Relaxed crystal structures

Sc4InSe6 (Cmcm), relaxed in r2SCAN:
{"group": "Cmcm", "cell": {"a": 3.901, "b": 12.982, "c": 20.413}, "sites": [["Sc", "8f", 0, 0.0895, 0.1302], ["Sc", "8f", 0, 0.3656, 0.0409], ["In", "4c", 0, 0.8268, 0.25], ["Se", "4a", 0, 0, 0], ["Se", "4c", 0, 0.1553, 0.25], ["Se", "8f", 0, 0.273, 0.5816], ["Se", "8f", 0, 0.4572, 0.1544]]}

Pt2InSe3 (P-3m1), relaxed in r2SCAN:
{"group": "P-3m1", "cell": {"a": 7.531, "c": 5.299}, "sites": [["Pt", "1a", 0, 0, 0], ["Pt", "3e", 0.5, 0, 0], ["In", "2d", "1/3", "2/3", 0.3424], ["Se", "6i", 0.8285, 0.1715, 0.2374]]}

InTaSe3 (Pnma), relaxed in r2SCAN:
{"group": "Pnma", "cell": {"a": 9.719, "b": 3.64, "c": 15.001}, "sites": [["Ta", "4c", 0.1565, 0.25, 0.0708], ["In", "4c", 0.5262, 0.25, 0.8286], ["Se", "4c", 0.0298, 0.25, 0.9003], ["Se", "4c", 0.1862, 0.25, 0.5031], ["Se", "4c", 0.2459, 0.25, 0.2195]]}

In6W4Se17 (P312), relaxed in r2SCAN:
{"group": "P312", "cell": {"a": 6.746, "c": 17.341}, "sites": [["W", "1a", 0, 0, 0], ["W", "3j", 0.4999, 0.5001, 0], ["Se", "2h", "1/3", "2/3", 0.0948], ["Se", "6l", 0.833, 0.1664, 0.0946], ["Se", "1b", 0, 0, 0.5], ["Se", "1d", "1/3", "2/3", 0.5], ["Se", "1f", "2/3", "1/3", 0.5], ["In", "6l", 0.3333, 0, 0.6083], ["Se", "6l", 0.6664, -0.0002, 0.6873]]}

In3W2Se7 (P-6), relaxed in r2SCAN:
{"group": "P-6", "cell": {"a": 6.76, "c": 16.393}, "sites": [["W", "1a", 0, 0, 0], ["W", "3j", 0.4993, 0.4995, 0], ["Se", "2h", "1/3", "2/3", 0.1001], ["Se", "6l", 0.8341, 0.1675, 0.0999], ["In", "6l", 0.3333, 0.0002, 0.5851], ["Se", "6l", 0.6663, -0.0003, 0.6667]]}

In8W7Se22 (P-6), relaxed in r2SCAN:
{"group": "P-6", "cell": {"a": 8.588, "c": 16.025}, "sites": [["W", "1a", 0, 0, 0], ["W", "3j", 0.1431, 0.4286, 0], ["W", "3j", 0.8569, 0.5712, 0], ["Se", "2h", "1/3", "2/3", 0.1054], ["Se", "6l", 0.1907, 0.2379, 0.1051], ["Se", "6l", 0.476, 0.0949, 0.1053], ["In", "2g", 0, 0, 0.5878], ["In", "6l", 0.5013, 0.0007, 0.5877], ["Se", "2i", "2/3", "1/3", 0.6583], ["Se", "6l", 0.1657, 0.3338, 0.6572]]}

In8W7Se14S8 (P-6), relaxed in r2SCAN:
{"group": "P-6", "cell": {"a": 8.454, "c": 15.688}, "sites": [["W", "1a", 0, 0, 0], ["W", "3j", 0.1375, 0.4275, 0], ["W", "3j", 0.8547, 0.5672, 0], ["Se", "2h", "1/3", "2/3", 0.1082], ["Se", "6l", 0.192, 0.2397, 0.1085], ["S", "6l", 0.4778, 0.0985, 0.0994], ["In", "2h", "1/3", "2/3", 0.5893], ["In", "6l", 0.328, 0.1636, 0.5897], ["S", "2g", 0, 0, 0.6535], ["Se", "6l", 0.5004, -0.0001, 0.6625]]}

In8W7Se14S8 (R3), relaxed in r2SCAN:
{"group": "R3", "cell": {"a": 8.434, "c": 47.344}, "sites": [["W", "3a", 0, 0, 0], ["W", "9b", 0.143, 0.4284, -0.0015], ["W", "9b", 0.8554, 0.5693, -0.0009], ["Se", "9b", 0.8054, 0.7578, 0.0358], ["S", "9b", 0.5221, 0.903, 0.0309], ["S", "3a", 0, 0, 0.6987], ["S", "9b", 0.8128, 0.7644, 0.9669], ["Se", "9b", 0.5265, 0.9087, 0.9621], ["S", "3a", 0, 0, 0.6327], ["Se", "3a", 0, 0, 0.1114], ["Se", "9b", 0.5003, 0.0008, 0.1112], ["Se", "3a", 0, 0, 0.2193], ["Se", "9b", 0.5, -0.0006, 0.2198], ["In", "3a", 0, 0, 0.8027], ["In", "9b", 0.167, 0.3341, 0.1358], ["In", "3a", 0, 0, 0.862], ["In", "9b", 0.167, 0.3343, 0.195]]}

In8W7Se15S7 (R3), relaxed in r2SCAN:
{"group": "R3", "cell": {"a": 8.452, "c": 47.316}, "sites": [["W", "3a", 0, 0, 0], ["W", "9b", 0.1429, 0.4286, -0.0014], ["W", "9b", 0.8571, 0.5715, -0.0005], ["Se", "9b", 0.8057, 0.7601, 0.0359], ["S", "9b", 0.5215, 0.9015, 0.0311], ["Se", "3a", 0, 0, 0.7027], ["S", "9b", 0.8126, 0.7639, 0.9671], ["Se", "9b", 0.527, 0.909, 0.9623], ["S", "3a", 0, 0, 0.6338], ["Se", "3a", 0, 0, 0.1118], ["Se", "9b", 0.5004, 0.0008, 0.1116], ["Se", "3a", 0, 0, 0.2195], ["Se", "9b", 0.5, -0.0007, 0.22], ["In", "3a", 0, 0, 0.803], ["In", "9b", 0.1669, 0.3339, 0.136], ["In", "3a", 0, 0, 0.8624], ["In", "9b", 0.167, 0.3343, 0.1954]]}

In8W7Se15S7 (R3), relaxed in r2SCANh:
{"group": "R3", "cell": {"a": 8.432, "c": 47.282}, "sites": [["W", "3a", 0, 0, 0], ["W", "9b", 0.1429, 0.4287, -0.0014], ["W", "9b", 0.8571, 0.5716, -0.0005], ["Se", "9b", 0.8057, 0.76, 0.0358], ["S", "9b", 0.5215, 0.9014, 0.0311], ["Se", "3a", 0, 0, 0.7026], ["S", "9b", 0.8126, 0.764, 0.9671], ["Se", "9b", 0.527, 0.909, 0.9624], ["S", "3a", 0, 0, 0.6338], ["Se", "3a", 0, 0, 0.1119], ["Se", "9b", 0.5004, 0.0008, 0.1118], ["Se", "3a", 0, 0, 0.2193], ["Se", "9b", 0.5, -0.0007, 0.2198], ["In", "3a", 0, 0, 0.803], ["In", "9b", 0.1669, 0.3339, 0.1361], ["In", "3a", 0, 0, 0.8623], ["In", "9b", 0.1669, 0.3342, 0.1953]]}

In8W7Se15S7 (P3), relaxed in r2SCAN:
{"group": "P3", "cell": {"a": 8.458, "c": 15.754}, "sites": [["W", "1a", 0, 0, 0], ["W", "3d", 0.1429, 0.4287, -0.0041], ["W", "3d", 0.8571, 0.5716, -0.0015], ["Se", "3d", 0.8057, 0.7601, 0.1078], ["S", "3d", 0.5215, 0.9015, 0.0934], ["Se", "1c", "2/3", "1/3", 0.1082], ["S", "3d", 0.8125, 0.7639, 0.9012], ["Se", "3d", 0.527, 0.909, 0.8868], ["S", "1c", "2/3", "1/3", 0.9014], ["Se", "1a", 0, 0, 0.3352], ["Se", "3d", 0.5001, 0.0004, 0.335], ["In", "1c", "2/3", "1/3", 0.4086], ["In", "3d", 0.1668, 0.3336, 0.4083], ["In", "1c", "2/3", "1/3", 0.5863], ["In", "3d", 0.1662, 0.3328, 0.5863], ["Se", "1b", "1/3", "2/3", 0.659], ["Se", "3d", 0.833, 0.1666, 0.6597]]}

In8W7Se15S7 (P-3), relaxed in r2SCAN:
{"group": "P-3", "cell": {"a": 8.456, "c": 30.955}, "sites": [["W", "2d", "2/3", "1/3", 0.1112], ["W", "6g", 0.8095, 0.7618, 0.1093], ["W", "6g", 0.5236, 0.9048, 0.1107], ["Se", "6g", 0.4727, 0.0937, 0.1662], ["S", "6g", 0.1881, 0.2348, 0.159], ["Se", "2d", "1/3", "2/3", 0.1665], ["S", "6g", 0.4791, 0.0968, 0.0609], ["Se", "6g", 0.1936, 0.2423, 0.0539], ["S", "2d", "1/3", "2/3", 0.0612], ["Se", "2d", "2/3", "1/3", 0.2821], ["Se", "6g", 0.1667, 0.3338, 0.2818], ["In", "2d", "1/3", "2/3", 0.3194], ["In", "6g", 0.8338, 0.6672, 0.3192], ["In", "2d", "1/3", "2/3", 0.4101], ["In", "6g", 0.8335, 0.6669, 0.41], ["Se", "2d", "2/3", "1/3", 0.447], ["Se", "6g", 0.1666, 0.3332, 0.4472]]}
